Relaxed structures from a DFT study of these cases:
- (cyclopentadienyl)tris(dimethylamido)hafnium adsorbed on a full inhibitor layer of benzaldehyde (bound by benzaldehyde → C7H5O* + ½ H2; 2.5 per nm²) on bare Ru(0001)
- the reaction HfCp(NMe2)3 → C11H22HfN3* + H* (by C-H scission; HfCp(NMe2)3 = (cyclopentadienyl)tris(dimethylamido)hafnium) at a full inhibitor layer of benzaldehyde (bound by benzaldehyde → C7H5O* + ½ H2; 2.5 per nm²) on bare Ru(0001)
- the reaction [C7H5O]* + HfCp(NMe2)3 → NMe2* + [C7H5O]Hf(C5H5)(NMe2)2* (HfCp(NMe2)3 = (cyclopentadienyl)tris(dimethylamido)hafnium) at a full inhibitor layer of benzaldehyde (bound by benzaldehyde → C7H5O* + ½ H2; 2.5 per nm²) on bare Ru(0001)
- the reaction HfCp(NMe2)3 → Hf(C5H5)(NMe2)2* + NMe2* (HfCp(NMe2)3 = (cyclopentadienyl)tris(dimethylamido)hafnium) at a full inhibitor layer of benzaldehyde (bound by benzaldehyde → C7H5O* + ½ H2; 2.5 per nm²) on bare Ru(0001)
- (cyclopentadienyl)tris(dimethylamido)hafnium adsorbed on a full inhibitor layer of benzaldehyde (bound by benzaldehyde → C7H5O* + ½ H2; 2.5 per nm²), less one molecule per cell, on bare Ru(0001)
- the reaction HfCp(NMe2)3 → C11H22HfN3* + H* (by C-H scission; HfCp(NMe2)3 = (cyclopentadienyl)tris(dimethylamido)hafnium) at a full inhibitor layer of benzaldehyde (bound by benzaldehyde → C7H5O* + ½ H2; 2.5 per nm²), less one molecule per cell, on bare Ru(0001)
- the reaction [C7H5O]* + HfCp(NMe2)3 → NMe2* + [C7H5O]Hf(C5H5)(NMe2)2* (HfCp(NMe2)3 = (cyclopentadienyl)tris(dimethylamido)hafnium) at a full inhibitor layer of benzaldehyde (bound by benzaldehyde → C7H5O* + ½ H2; 2.5 per nm²), less one molecule per cell, on bare Ru(0001)
- the reaction HfCp(NMe2)3 → Hf(C5H5)(NMe2)2* + NMe2* (HfCp(NMe2)3 = (cyclopentadienyl)tris(dimethylamido)hafnium) at a full inhibitor layer of benzaldehyde (bound by benzaldehyde → C7H5O* + ½ H2; 2.5 per nm²), less one molecule per cell, on bare Ru(0001)

They can include metastable forms and reference structures, such as a clean host or a free molecule. Learned potentials proposed many of the starting structures, and made any amorphous part.

A slab (C32H38HfN3O3Ru100), relaxed in r2SCAN+rVV10 with the first 50 atoms held:
177
Lattice="13.485 0 0 -6.7425 11.6784 0 0 0 27.5" pbc="T T F"
Ru 0 1.557 6
Ru 2.697 1.557 6
Ru 5.394 1.557 6
Ru 8.091 1.557 6
Ru 10.788 1.557 6
Ru -1.349 3.893 6
Ru 1.348 3.893 6
Ru 4.045 3.893 6
Ru 6.742 3.893 6
Ru 9.439 3.893 6
Ru -2.697 6.229 6
Ru 0 6.229 6
Ru 2.697 6.229 6
Ru 5.394 6.229 6
Ru 8.091 6.229 6
Ru -4.046 8.564 6
Ru -1.349 8.564 6
Ru 1.348 8.564 6
Ru 4.045 8.564 6
Ru 6.742 8.564 6
Ru -5.394 10.9 6
Ru -2.697 10.9 6
Ru 0 10.9 6
Ru 2.697 10.9 6
Ru 5.394 10.9 6
Ru 1.348 0.779 8.126
Ru 4.045 0.779 8.126
Ru 6.742 0.779 8.126
Ru 9.439 0.779 8.126
Ru 12.136 0.779 8.126
Ru 0 3.114 8.126
Ru 2.697 3.114 8.126
Ru 5.394 3.114 8.126
Ru 8.091 3.114 8.126
Ru 10.788 3.114 8.126
Ru -1.349 5.45 8.126
Ru 1.348 5.45 8.126
Ru 4.045 5.45 8.126
Ru 6.742 5.45 8.126
Ru 9.439 5.45 8.126
Ru -2.697 7.786 8.126
Ru 0 7.786 8.126
Ru 2.697 7.786 8.126
Ru 5.394 7.786 8.126
Ru 8.091 7.786 8.126
Ru -4.046 10.121 8.126
Ru -1.349 10.121 8.126
Ru 1.348 10.121 8.126
Ru 4.045 10.121 8.126
Ru 6.742 10.121 8.126
Ru 8.088 1.547 10.217
Ru 0.009 1.567 10.221
Ru 2.696 1.561 10.23
Ru 10.783 1.561 10.246
Ru -1.347 3.897 10.238
Ru 4.054 3.885 10.248
Ru 6.752 3.886 10.243
Ru 9.445 3.895 10.244
Ru -2.697 6.24 10.23
Ru 0.001 6.22 10.247
Ru 2.712 6.226 10.244
Ru 5.388 6.23 10.244
Ru 8.083 6.231 10.231
Ru -4.047 8.559 10.247
Ru -1.345 8.556 10.247
Ru 1.35 8.557 10.228
Ru 4.05 8.574 10.245
Ru -5.389 10.899 10.247
Ru 0.004 10.884 10.249
Ru 5.392 10.913 10.243
Ru 5.39 1.555 10.252
Ru 1.355 3.892 10.261
Ru 6.734 8.57 10.252
Ru -2.691 10.894 10.262
Ru 2.694 10.897 10.259
Ru 4.053 0.75 12.29
Ru 1.386 0.765 12.263
Ru 6.734 0.762 12.279
Ru 12.176 0.787 12.316
Ru 5.418 3.076 12.322
Ru 8.11 3.08 12.313
Ru 10.777 3.107 12.334
Ru -1.385 5.486 12.347
Ru 4.024 5.473 12.27
Ru 9.414 5.469 12.313
Ru -2.65 7.795 12.303
Ru -0.055 7.781 12.285
Ru 2.719 7.789 12.262
Ru 5.381 7.753 12.297
Ru 8.076 7.834 12.337
Ru -4.022 10.136 12.279
Ru -1.378 10.086 12.307
Ru 6.777 10.152 12.32
Ru 9.41 0.785 12.359
Ru 0.042 3.104 12.392
Ru 2.728 3.083 12.414
Ru 6.725 5.445 12.366
Ru 1.381 5.476 12.365
Ru 1.34 10.055 12.427
Ru 4.029 10.114 12.4
H -1.382 11.669 13.368
C 7.103 3.676 13.975
C -1.336 4.199 13.956
C 5.422 11.27 13.97
O 6.009 3.124 14.403
O 11.207 3.43 14.4
C 0.058 4.06 14.399
C 7.474 5.04 14.385
C 8.882 5.442 14.427
O 6.416 10.557 14.406
C 4.033 11.052 14.407
C 8.48 0.301 14.511
C 9.879 0.523 14.476
C 0.641 2.762 14.53
C 2.911 3.829 14.515
C 2.292 5.14 14.496
C 0.88 5.26 14.463
C 6.417 6.004 14.496
C 9.159 6.844 14.453
C 6.739 7.403 14.464
C 8.108 7.82 14.493
C 2.086 9.516 14.538
C 3.527 9.714 14.522
C 1.204 10.633 14.538
C 2.092 2.664 14.554
H -3.326 7.178 14.728
H 3.366 0.026 14.798
H 7.829 1.115 14.817
H 10.291 1.466 14.815
H 3.94 3.749 14.849
H 9.607 4.74 14.829
H 5.43 5.687 14.816
H 2.881 5.986 14.844
H 0.403 6.167 14.81
H 6.004 8.144 14.766
H 8.315 8.823 14.834
H 2.527 1.755 14.943
H 0.04 1.929 14.876
H 1.711 8.556 14.881
H 4.161 8.923 14.903
H 0.179 10.507 14.868
H -3.674 9.997 15.029
H -0.597 8.1 15.279
C -3.618 10.957 15.557
H -1.84 5.973 15.705
H 5.089 0.894 15.763
H -4.591 11.174 16.001
C -0.512 8.153 16.377
C 5.102 0.104 16.515
H -0.361 9.213 16.633
N -2.575 10.883 16.571
H 0.396 7.623 16.696
C -1.828 6.189 16.782
N -1.699 7.608 17.028
H 7.836 9.478 17.009
H 5.917 0.059 17.23
H -0.975 5.641 17.206
H -2.746 5.799 17.219
H 8.697 6.959 17.156
C -5.101 9.048 17.834
C 8.819 7.71 17.923
Hf -2.553 9.15 17.959
H 0.376 8.389 18.954
C -4.724 9.714 19.03
C -4.014 7.543 19.169
N -1.121 9.837 19.215
H -4.928 10.749 19.267
H 0.98 10.005 19.361
H -3.557 6.633 19.529
C 0.175 9.281 19.547
H -2.405 11.412 19.784
H 6.056 0.111 19.899
C -4.061 8.78 19.862
C -1.428 10.99 20.04
H 0.227 9 20.609
H -3.653 8.976 20.842
H -1.44 10.737 21.111

A slab (C32H38HfN3O3Ru100), relaxed in r2SCAN+rVV10 with the first 50 atoms held:
177
Lattice="13.485 0 0 -6.7425 11.6784 0 0 0 27.5" pbc="T T F"
Ru 0 1.557 6
Ru 2.697 1.557 6
Ru 5.394 1.557 6
Ru 8.091 1.557 6
Ru 10.788 1.557 6
Ru -1.349 3.893 6
Ru 1.348 3.893 6
Ru 4.045 3.893 6
Ru 6.742 3.893 6
Ru 9.439 3.893 6
Ru -2.697 6.229 6
Ru 0 6.229 6
Ru 2.697 6.229 6
Ru 5.394 6.229 6
Ru 8.091 6.229 6
Ru -4.046 8.564 6
Ru -1.349 8.564 6
Ru 1.348 8.564 6
Ru 4.045 8.564 6
Ru 6.742 8.564 6
Ru -5.394 10.9 6
Ru -2.697 10.9 6
Ru 0 10.9 6
Ru 2.697 10.9 6
Ru 5.394 10.9 6
Ru 1.348 0.779 8.126
Ru 4.045 0.779 8.126
Ru 6.742 0.779 8.126
Ru 9.439 0.779 8.126
Ru 12.136 0.779 8.126
Ru 0 3.114 8.126
Ru 2.697 3.114 8.126
Ru 5.394 3.114 8.126
Ru 8.091 3.114 8.126
Ru 10.788 3.114 8.126
Ru -1.349 5.45 8.126
Ru 1.348 5.45 8.126
Ru 4.045 5.45 8.126
Ru 6.742 5.45 8.126
Ru 9.439 5.45 8.126
Ru -2.697 7.786 8.126
Ru 0 7.786 8.126
Ru 2.697 7.786 8.126
Ru 5.394 7.786 8.126
Ru 8.091 7.786 8.126
Ru -4.046 10.121 8.126
Ru -1.349 10.121 8.126
Ru 1.348 10.121 8.126
Ru 4.045 10.121 8.126
Ru 6.742 10.121 8.126
Ru 8.088 1.548 10.218
Ru 0.012 1.567 10.233
Ru 2.704 1.564 10.229
Ru 10.788 1.558 10.244
Ru -1.344 3.895 10.235
Ru 4.051 3.883 10.243
Ru 6.758 3.89 10.239
Ru 9.448 3.892 10.241
Ru -2.698 6.232 10.222
Ru 0.002 6.22 10.239
Ru 2.712 6.226 10.242
Ru 5.392 6.229 10.24
Ru 8.087 6.234 10.242
Ru 1.354 8.556 10.222
Ru 4.048 8.572 10.244
Ru 6.736 8.568 10.244
Ru 0 10.884 10.229
Ru 5.392 10.914 10.242
Ru 5.381 1.553 10.254
Ru 1.356 3.891 10.264
Ru -4.053 8.558 10.258
Ru -1.346 8.567 10.268
Ru -5.386 10.904 10.25
Ru -2.691 10.903 10.269
Ru 2.698 10.896 10.255
Ru 6.754 0.751 12.243
Ru 1.37 0.775 12.262
Ru 12.178 0.788 12.324
Ru 5.426 3.089 12.297
Ru 8.109 3.072 12.309
Ru 10.783 3.099 12.325
Ru -1.388 5.478 12.33
Ru 4.031 5.473 12.265
Ru 9.425 5.473 12.332
Ru -2.646 7.756 12.313
Ru -0.035 7.767 12.279
Ru 2.718 7.79 12.259
Ru 5.38 7.757 12.276
Ru -4.045 10.128 12.298
Ru -1.352 10.099 12.317
Ru 6.767 10.144 12.313
Ru 4.093 0.74 12.397
Ru 9.409 0.783 12.358
Ru 0.044 3.107 12.4
Ru 2.714 3.103 12.425
Ru 1.382 5.485 12.363
Ru 6.732 5.452 12.369
Ru 8.055 7.814 12.364
Ru 1.338 10.052 12.409
Ru 4.028 10.112 12.392
H -2.615 9.259 13.357
C 7.061 3.639 13.962
C -1.359 4.218 13.957
C 5.419 11.239 13.966
H 4.102 1.412 14.074
C 4.636 0.406 14.415
O 5.952 3.107 14.377
O 11.216 3.413 14.393
C 0.035 4.135 14.402
C 7.465 4.983 14.384
H -4.124 10.258 14.373
O 6.406 10.511 14.387
C 4.029 11.025 14.404
C 8.482 0.289 14.473
C 9.884 0.504 14.464
C 2.889 4 14.51
C 2.23 5.293 14.485
C 8.886 5.293 14.455
C 0.814 5.364 14.456
C 6.466 6.007 14.491
C 9.272 6.652 14.509
C 6.897 7.382 14.482
C 8.286 7.703 14.527
C 2.067 9.502 14.525
C 3.512 9.69 14.513
C 1.193 10.626 14.511
C 2.107 2.815 14.59
C 0.657 2.861 14.556
H 5.64 0.704 14.725
H 7.837 1.105 14.779
H 10.296 1.44 14.822
H 3.922 3.951 14.842
H 9.563 4.527 14.812
H 5.464 5.761 14.824
H 2.794 6.157 14.828
H 0.299 6.258 14.794
H -3.199 6.894 14.809
H 6.207 8.171 14.769
H 1.946 0.122 14.89
H 0.077 2.019 14.917
H 1.676 8.557 14.893
H -4.919 8.666 14.919
H 4.144 8.893 14.887
H 0.183 10.515 14.885
H 2.568 1.949 15.043
C -4.104 11.008 15.203
N -2.762 11.441 15.437
H -0.983 9.372 16.09
H -4.522 10.511 16.084
H -2.105 8.027 16.253
H 7.858 1.803 16.758
C -1.436 8.689 16.818
H 6.184 2.276 16.998
H 1.821 11.213 17.14
H 1.763 1.139 17.217
H -0.627 8.076 17.241
N 6.598 0.247 17.44
C 6.983 1.651 17.403
Hf -2.109 11.395 17.459
H 3.842 2.75 17.707
C 0.981 11.1 17.838
N -2.157 9.416 17.858
H 0.703 10.046 17.867
C 2.505 0.992 17.988
C 3.603 1.848 18.253
H -3.457 7.814 18.289
H 7.251 2.024 18.404
C -2.762 8.499 18.795
H 1.347 11.381 18.837
C -4.192 11.602 18.907
H -4.885 10.776 18.952
C 4.321 1.314 19.349
H -2.002 7.878 19.29
H -3.312 9.036 19.566
C 3.68 0.117 19.744
H 5.215 1.731 19.788
H -2.744 11.144 20.545

A slab (C32H38HfN3O3Ru100), relaxed in r2SCAN+rVV10 with the first 50 atoms held:
177
Lattice="13.485 0 0 -6.7425 11.6784 0 0 0 27.5" pbc="T T F"
Ru 0 1.557 6
Ru 2.697 1.557 6
Ru 5.394 1.557 6
Ru 8.091 1.557 6
Ru 10.788 1.557 6
Ru -1.349 3.893 6
Ru 1.348 3.893 6
Ru 4.045 3.893 6
Ru 6.742 3.893 6
Ru 9.439 3.893 6
Ru -2.697 6.229 6
Ru 0 6.229 6
Ru 2.697 6.229 6
Ru 5.394 6.229 6
Ru 8.091 6.229 6
Ru -4.046 8.564 6
Ru -1.349 8.564 6
Ru 1.348 8.564 6
Ru 4.045 8.564 6
Ru 6.742 8.564 6
Ru -5.394 10.9 6
Ru -2.697 10.9 6
Ru 0 10.9 6
Ru 2.697 10.9 6
Ru 5.394 10.9 6
Ru 1.348 0.779 8.126
Ru 4.045 0.779 8.126
Ru 6.742 0.779 8.126
Ru 9.439 0.779 8.126
Ru 12.136 0.779 8.126
Ru 0 3.114 8.126
Ru 2.697 3.114 8.126
Ru 5.394 3.114 8.126
Ru 8.091 3.114 8.126
Ru 10.788 3.114 8.126
Ru -1.349 5.45 8.126
Ru 1.348 5.45 8.126
Ru 4.045 5.45 8.126
Ru 6.742 5.45 8.126
Ru 9.439 5.45 8.126
Ru -2.697 7.786 8.126
Ru 0 7.786 8.126
Ru 2.697 7.786 8.126
Ru 5.394 7.786 8.126
Ru 8.091 7.786 8.126
Ru -4.046 10.121 8.126
Ru -1.349 10.121 8.126
Ru 1.348 10.121 8.126
Ru 4.045 10.121 8.126
Ru 6.742 10.121 8.126
Ru 8.083 1.547 10.217
Ru 0.007 1.567 10.216
Ru 2.703 1.554 10.234
Ru 5.392 1.554 10.247
Ru 10.784 1.565 10.242
Ru -1.345 3.902 10.243
Ru 6.751 3.885 10.244
Ru 9.443 3.902 10.247
Ru 0.005 6.214 10.247
Ru 2.711 6.225 10.244
Ru 5.388 6.231 10.243
Ru 8.084 6.231 10.239
Ru -4.047 8.549 10.243
Ru -1.35 8.561 10.235
Ru 1.354 8.564 10.231
Ru 4.051 8.575 10.246
Ru -5.395 10.904 10.244
Ru -2.681 10.902 10.246
Ru 5.389 10.913 10.24
Ru 1.356 3.893 10.258
Ru 4.053 3.887 10.251
Ru -2.702 6.242 10.254
Ru 6.735 8.568 10.252
Ru 0.002 10.891 10.26
Ru 2.697 10.899 10.261
Ru -4.058 10.173 12.237
Ru 4.076 0.745 12.274
Ru 1.388 0.771 12.266
Ru 6.711 0.753 12.276
Ru 12.177 0.785 12.308
Ru 5.409 3.06 12.318
Ru 8.108 3.074 12.311
Ru 10.776 3.116 12.333
Ru -1.373 5.472 12.343
Ru 4.022 5.477 12.274
Ru 9.411 5.468 12.331
Ru 0.007 7.75 12.259
Ru -2.643 7.845 12.343
Ru 2.718 7.782 12.265
Ru 5.383 7.751 12.298
Ru -1.373 10.081 12.329
Ru 6.773 10.149 12.311
Ru 9.409 0.793 12.36
Ru 0.029 3.112 12.39
Ru 2.73 3.059 12.398
Ru 6.717 5.442 12.362
Ru 1.383 5.466 12.381
Ru 8.07 7.83 12.351
Ru 1.346 10.081 12.421
Ru 4.024 10.112 12.404
C 7.086 3.641 13.968
C -1.335 4.223 13.98
C 5.432 11.259 13.955
N -1.983 9.014 14.135
O 5.996 3.074 14.391
O 11.2 3.452 14.401
C 0.056 4.012 14.407
C 7.432 5.004 14.384
H -0.175 7.963 14.415
H -3.713 10.25 14.371
O 6.417 10.531 14.39
C 4.047 11.074 14.405
C 8.526 0.394 14.497
C 9.929 0.569 14.469
C 1.999 2.479 14.518
C 0.559 2.676 14.512
C 2.889 3.593 14.529
C 2.352 4.938 14.511
C 0.949 5.162 14.485
C 8.833 5.404 14.454
C 6.37 5.964 14.492
C 9.106 6.796 14.528
C 6.69 7.363 14.458
C 8.061 7.78 14.522
C 3.505 9.753 14.531
C 1.209 10.741 14.527
C 2.06 9.599 14.556
H 5.948 8.103 14.748
H 7.907 1.23 14.803
H 2.377 1.512 14.839
H 10.37 1.502 14.799
H -0.096 1.876 14.836
H 9.557 4.695 14.842
H 5.38 5.642 14.796
H -3.381 7.095 14.818
H 3.912 3.456 14.863
H 2.996 5.743 14.856
H 0.546 6.073 14.909
H 1.674 8.661 14.937
H 8.242 8.786 14.875
H 4.116 8.946 14.915
C -2.879 9.787 14.938
H 0.187 10.654 14.877
C -1.031 8.335 15.001
H -2.317 10.666 15.354
H -1.475 7.458 15.493
H -3.361 9.143 15.742
H 6.12 0.939 15.84
H -0.622 9.003 15.779
H 4.401 1.096 16.166
H 0.454 0.11 16.405
C 5.384 1.018 16.645
H -5.712 10.2 16.815
H 1.731 2.117 17.145
H 5.56 1.962 17.173
C -5.768 11.229 17.188
H -2.82 7.228 17.347
N 2.299 0.108 17.43
Hf -2.945 10.455 17.438
H 0.812 11.393 17.421
N -1.279 11.551 17.564
C 2.222 1.481 17.891
H 3.217 1.882 18.083
C -2.876 8.009 18.091
H -6.385 11.237 18.098
C 0.028 11.495 18.183
H 8.411 8.305 18.292
H -0.743 8.418 18.566
C -4.074 8.57 18.602
H 6.977 0.738 18.743
C -1.787 8.624 18.747
H 1.638 1.545 18.82
H 0.102 10.651 18.866
C -3.726 9.538 19.572
C -2.31 9.58 19.653
H -4.415 10.145 20.141
H -1.735 10.226 20.299

A slab (C32H38HfN3O3Ru100), relaxed in r2SCAN+rVV10 with the first 50 atoms held:
177
Lattice="13.485 0 0 -6.7425 11.6784 0 0 0 27.5" pbc="T T F"
Ru 0 1.557 6
Ru 2.697 1.557 6
Ru 5.394 1.557 6
Ru 8.091 1.557 6
Ru 10.788 1.557 6
Ru -1.349 3.893 6
Ru 1.348 3.893 6
Ru 4.045 3.893 6
Ru 6.742 3.893 6
Ru 9.439 3.893 6
Ru -2.697 6.229 6
Ru 0 6.229 6
Ru 2.697 6.229 6
Ru 5.394 6.229 6
Ru 8.091 6.229 6
Ru -4.046 8.564 6
Ru -1.349 8.564 6
Ru 1.348 8.564 6
Ru 4.045 8.564 6
Ru 6.742 8.564 6
Ru -5.394 10.9 6
Ru -2.697 10.9 6
Ru 0 10.9 6
Ru 2.697 10.9 6
Ru 5.394 10.9 6
Ru 1.348 0.779 8.126
Ru 4.045 0.779 8.126
Ru 6.742 0.779 8.126
Ru 9.439 0.779 8.126
Ru 12.136 0.779 8.126
Ru 0 3.114 8.126
Ru 2.697 3.114 8.126
Ru 5.394 3.114 8.126
Ru 8.091 3.114 8.126
Ru 10.788 3.114 8.126
Ru -1.349 5.45 8.126
Ru 1.348 5.45 8.126
Ru 4.045 5.45 8.126
Ru 6.742 5.45 8.126
Ru 9.439 5.45 8.126
Ru -2.697 7.786 8.126
Ru 0 7.786 8.126
Ru 2.697 7.786 8.126
Ru 5.394 7.786 8.126
Ru 8.091 7.786 8.126
Ru -4.046 10.121 8.126
Ru -1.349 10.121 8.126
Ru 1.348 10.121 8.126
Ru 4.045 10.121 8.126
Ru 6.742 10.121 8.126
Ru 8.083 1.548 10.216
Ru 0.007 1.568 10.216
Ru 2.703 1.554 10.234
Ru 5.392 1.554 10.247
Ru 10.784 1.565 10.242
Ru -1.345 3.902 10.243
Ru 6.751 3.886 10.243
Ru 9.443 3.902 10.247
Ru 0.005 6.214 10.246
Ru 2.711 6.225 10.244
Ru 5.388 6.23 10.243
Ru 8.084 6.23 10.24
Ru -4.048 8.549 10.243
Ru -1.351 8.561 10.234
Ru 1.355 8.564 10.231
Ru 4.049 8.575 10.247
Ru -5.394 10.903 10.244
Ru -2.681 10.902 10.246
Ru 5.389 10.913 10.24
Ru 1.356 3.893 10.258
Ru 4.053 3.887 10.251
Ru -2.702 6.242 10.254
Ru 6.735 8.568 10.251
Ru 0.002 10.89 10.26
Ru 2.697 10.899 10.261
Ru -4.058 10.173 12.238
Ru 4.076 0.745 12.274
Ru 1.388 0.771 12.266
Ru 6.712 0.754 12.276
Ru 12.177 0.786 12.308
Ru 5.409 3.061 12.318
Ru 8.107 3.075 12.311
Ru 10.777 3.116 12.333
Ru -1.372 5.471 12.343
Ru 4.022 5.478 12.274
Ru 9.413 5.469 12.333
Ru 0.007 7.75 12.259
Ru -2.643 7.845 12.343
Ru 2.718 7.782 12.265
Ru 5.382 7.753 12.295
Ru -1.373 10.081 12.329
Ru 6.774 10.149 12.311
Ru 9.409 0.794 12.36
Ru 0.03 3.112 12.39
Ru 2.73 3.059 12.398
Ru 6.717 5.444 12.364
Ru 1.383 5.466 12.38
Ru 8.068 7.83 12.352
Ru 1.347 10.081 12.421
Ru 4.024 10.113 12.404
C 7.085 3.642 13.968
C -1.332 4.222 13.98
C 5.433 11.259 13.954
N -1.975 9.013 14.136
O 5.994 3.078 14.39
O 11.202 3.45 14.4
C 0.058 4.011 14.407
C 7.436 5.003 14.386
H -0.165 7.961 14.406
H -3.693 10.262 14.381
O 6.418 10.53 14.389
C 4.048 11.073 14.405
C 8.527 0.393 14.497
C 9.93 0.569 14.468
C 2.002 2.479 14.517
C 0.562 2.675 14.512
C 2.892 3.593 14.528
C 2.354 4.938 14.51
C 0.951 5.162 14.485
C 8.839 5.396 14.459
C 6.381 5.97 14.492
C 9.124 6.783 14.531
C 6.712 7.367 14.458
C 8.085 7.775 14.522
C 3.508 9.753 14.531
C 1.211 10.739 14.528
C 2.063 9.598 14.557
H 5.974 8.114 14.74
H 7.908 1.229 14.803
H 2.38 1.512 14.839
H 10.371 1.502 14.799
H -0.093 1.875 14.836
H 9.56 4.679 14.838
H 5.388 5.658 14.795
H -3.362 7.076 14.824
H 3.914 3.457 14.862
H 2.998 5.744 14.855
H 0.548 6.072 14.909
H 1.677 8.66 14.938
H 8.273 8.781 14.871
H 4.12 8.945 14.914
C -2.863 9.788 14.945
H 0.19 10.652 14.88
C -1.021 8.329 14.995
H -2.29 10.659 15.365
H -1.464 7.449 15.483
H -3.346 9.145 15.748
H -0.611 8.992 15.776
H 6.134 0.958 15.858
H 4.407 1.093 16.154
H 0.456 0.082 16.396
C 5.384 1.032 16.649
H -5.696 10.18 16.816
H 1.711 2.106 17.136
H 5.538 1.983 17.172
C -5.762 11.211 17.183
N 2.301 0.102 17.424
H -2.744 7.235 17.364
Hf -2.933 10.462 17.443
H 0.816 11.441 17.463
N -1.278 11.574 17.578
C 2.211 1.476 17.881
H 3.203 1.887 18.069
C -2.825 8.017 18.104
H -6.379 11.218 18.093
C 0.021 11.539 18.214
H 8.453 8.274 18.268
H -0.708 8.467 18.611
C -4.041 8.559 18.593
H 6.952 0.788 18.77
H 1.63 1.535 18.812
C -1.759 8.654 18.774
H 0.098 10.7 18.904
C -3.727 9.537 19.566
C -2.313 9.604 19.668
H -4.436 10.133 20.121
H -1.76 10.263 20.321

A slab (C32H38HfN3O3Ru100), relaxed in r2SCAN+rVV10 with the first 50 atoms held:
177
Lattice="13.485 0 0 -6.7425 11.6784 0 0 0 27.5" pbc="T T F"
Ru 0 1.557 6
Ru 2.697 1.557 6
Ru 5.394 1.557 6
Ru 8.091 1.557 6
Ru 10.788 1.557 6
Ru -1.349 3.893 6
Ru 1.348 3.893 6
Ru 4.045 3.893 6
Ru 6.742 3.893 6
Ru 9.439 3.893 6
Ru -2.697 6.229 6
Ru 0 6.229 6
Ru 2.697 6.229 6
Ru 5.394 6.229 6
Ru 8.091 6.229 6
Ru -4.046 8.564 6
Ru -1.349 8.564 6
Ru 1.348 8.564 6
Ru 4.045 8.564 6
Ru 6.742 8.564 6
Ru -5.394 10.9 6
Ru -2.697 10.9 6
Ru 0 10.9 6
Ru 2.697 10.9 6
Ru 5.394 10.9 6
Ru 1.348 0.779 8.126
Ru 4.045 0.779 8.126
Ru 6.742 0.779 8.126
Ru 9.439 0.779 8.126
Ru 12.136 0.779 8.126
Ru 0 3.114 8.126
Ru 2.697 3.114 8.126
Ru 5.394 3.114 8.126
Ru 8.091 3.114 8.126
Ru 10.788 3.114 8.126
Ru -1.349 5.45 8.126
Ru 1.348 5.45 8.126
Ru 4.045 5.45 8.126
Ru 6.742 5.45 8.126
Ru 9.439 5.45 8.126
Ru -2.697 7.786 8.126
Ru 0 7.786 8.126
Ru 2.697 7.786 8.126
Ru 5.394 7.786 8.126
Ru 8.091 7.786 8.126
Ru -4.046 10.121 8.126
Ru -1.349 10.121 8.126
Ru 1.348 10.121 8.126
Ru 4.045 10.121 8.126
Ru 6.742 10.121 8.126
Ru 8.079 1.549 10.217
Ru 0 1.579 10.239
Ru 2.715 1.565 10.248
Ru -1.344 3.894 10.231
Ru 4.063 3.889 10.243
Ru 6.754 3.888 10.24
Ru 9.447 3.891 10.245
Ru -2.697 6.236 10.224
Ru -0.002 6.218 10.236
Ru 2.717 6.231 10.243
Ru 5.394 6.231 10.243
Ru 8.085 6.23 10.244
Ru -4.054 8.556 10.236
Ru -1.35 8.554 10.243
Ru 1.353 8.56 10.227
Ru 6.735 8.57 10.249
Ru -2.707 10.902 10.246
Ru -0.003 10.894 10.243
Ru 2.695 10.889 10.244
Ru 5.395 10.914 10.249
Ru 10.791 1.547 10.261
Ru 5.378 1.553 10.264
Ru 1.352 3.892 10.258
Ru 4.05 8.584 10.256
Ru -5.397 10.884 10.252
Ru 1.335 0.776 12.24
Ru 6.736 0.752 12.28
Ru 9.401 0.79 12.319
Ru 5.413 3.065 12.321
Ru 8.105 3.079 12.31
Ru 10.793 3.091 12.327
Ru -1.381 5.473 12.335
Ru 1.37 5.503 12.348
Ru 4.032 5.471 12.273
Ru 9.442 5.466 12.329
Ru -2.653 7.764 12.279
Ru -0.056 7.769 12.269
Ru 2.725 7.799 12.259
Ru 5.385 7.766 12.28
Ru -4.014 10.15 12.307
Ru -1.341 10.079 12.254
Ru 6.756 10.12 12.315
Ru 4.025 0.689 12.37
Ru 12.172 0.752 12.36
Ru 0.06 3.116 12.405
Ru 2.736 3.122 12.379
Ru 6.741 5.461 12.374
Ru 8.069 7.824 12.378
Ru 1.309 10.05 12.423
Ru 4.051 10.121 12.461
C -1.283 4.186 13.947
C 7.081 3.697 13.963
C 5.221 11.257 14.048
N -3.408 11.153 14.074
H -1.672 9.939 14.335
H 1.456 0.413 14.422
C 9.648 0.57 14.443
O 5.972 3.169 14.383
O 11.291 3.38 14.394
C 0.115 4.174 14.403
C 2.986 4.258 14.438
C 7.526 5.033 14.389
C 0.81 5.451 14.444
C 3.811 11.109 14.404
C 8.251 0.307 14.467
C 0.848 2.954 14.528
C 2.305 3.01 14.531
C 8.958 5.306 14.455
C 2.229 5.49 14.451
C 6.567 6.095 14.487
C 9.394 6.655 14.506
C 7.052 7.462 14.459
C 8.45 7.744 14.517
C 1.909 9.524 14.533
C 3.337 9.755 14.516
C 1.017 10.634 14.532
H 7.571 1.111 14.747
H 4.027 4.271 14.747
H 6.377 8.27 14.724
H 10.024 1.522 14.796
H 9.613 4.522 14.815
H 5.563 5.894 14.844
H 0.238 6.315 14.769
H 2.734 6.396 14.773
H -3.068 6.861 14.81
H 0.344 2.069 14.89
H 2.871 2.188 14.94
H 1.537 8.571 14.9
H -4.713 8.709 14.887
H 3.994 8.988 14.894
C -2.416 10.507 14.919
H 0.017 10.493 14.902
O 6.108 10.599 14.855
C -4.484 11.564 14.957
H -4.952 10.69 15.423
H -2.888 9.756 15.571
H -1.894 11.24 15.551
H 2.632 0.534 15.763
H 11.972 1.751 15.842
H 5.294 7.759 16.324
H 3.539 7.629 16.449
C 12.144 1.291 16.806
Hf 5.897 10.521 16.933
C 4.449 7.909 17.001
H 0.86 1.492 17.08
H 10.102 0.663 17.401
H 8.575 7.717 17.425
C -0.093 1.154 17.463
H 2.265 9.205 17.534
N 4.368 9.278 17.483
C 11.153 0.734 17.642
H 6.826 7.612 17.587
N 7.607 9.588 17.587
H -3.776 9.762 17.596
H 4.56 7.191 17.827
H -4.635 11.286 17.818
C 7.7 8.171 17.911
C -4.66 10.225 18.056
C 3.115 9.426 18.197
H 2.981 10.432 18.582
C 13.167 0.524 18.71
C 11.786 0.257 18.818
H 7.81 8.022 18.996
H 3.057 8.725 19.042
H -4.547 10.113 19.145
H 0.432 0.269 19.443
H 4.568 11.44 19.65
